Relaxed crystal structures

PrRuC2 (Amm2), relaxed in r2SCAN:
{"group": "Amm2", "cell": {"a": 4.016, "b": 4.735, "c": 6.243}, "sites": [["Pr", "2a", 0, 0, 0], ["Ru", "2b", 0.5, 0, 0.3833], ["C", "4e", 0.5, 0.1463, 0.7045]]}

PrB2C2 (P4/mbm), relaxed in r2SCAN:
{"group": "P4/mbm", "cell": {"a": 5.39, "c": 3.891}, "sites": [["Pr", "2a", 0, 0, 0], ["B", "4h", 0.3617, 0.8617, 0.5], ["C", "4h", 0.1606, 0.6606, 0.5]]}

PrRhC2 (Amm2), relaxed in r2SCAN:
{"group": "Amm2", "cell": {"a": 3.769, "b": 4.702, "c": 6.618}, "sites": [["Pr", "2a", 0, 0, 0], ["Rh", "2b", 0.5, 0, 0.3768], ["C", "4e", 0.5, 0.1428, 0.6854]]}

PrOsC2 (Amm2), relaxed in r2SCAN:
{"group": "Amm2", "cell": {"a": 4.119, "b": 4.742, "c": 6.176}, "sites": [["Pr", "2a", 0, 0, 0], ["Os", "2b", 0.5, 0, 0.3892], ["C", "4e", 0.5, 0.1493, 0.7087]]}

PrThB4C4 (P4/m), relaxed in r2SCAN:
{"group": "P4/m", "cell": {"a": 5.388, "c": 3.861}, "sites": [["Pr", "1a", 0, 0, 0], ["Th", "1c", 0.5, 0.5, 0], ["B", "4k", 0.363, 0.8627, 0.5], ["C", "4k", 0.1631, 0.6595, 0.5]]}

PrW4C4 (I4/m), relaxed in r2SCAN:
{"group": "I4/m", "cell": {"a": 8.426, "c": 3.297}, "sites": [["Pr", "2a", 0, 0, 0], ["W", "8h", 0.1782, 0.3714, 0], ["C", "8h", 0.3989, 0.2654, 0]]}

PrPaB4C4 (P4/m), relaxed in r2SCAN:
{"group": "P4/m", "cell": {"a": 5.382, "c": 3.724}, "sites": [["Pr", "1a", 0, 0, 0], ["Pa", "1c", 0.5, 0.5, 0], ["B", "4k", 0.3649, 0.8612, 0.5], ["C", "4k", 0.1646, 0.6581, 0.5]]}

PrB4C2 (I4/mmm), relaxed in r2SCAN:
{"group": "I4/mmm", "cell": {"a": 4.914, "c": 5.091}, "sites": [["Pr", "2a", 0, 0, 0], ["B", "8j", 0.2258, 0.5, 0], ["C", "4d", 0, 0.5, 0.25]]}
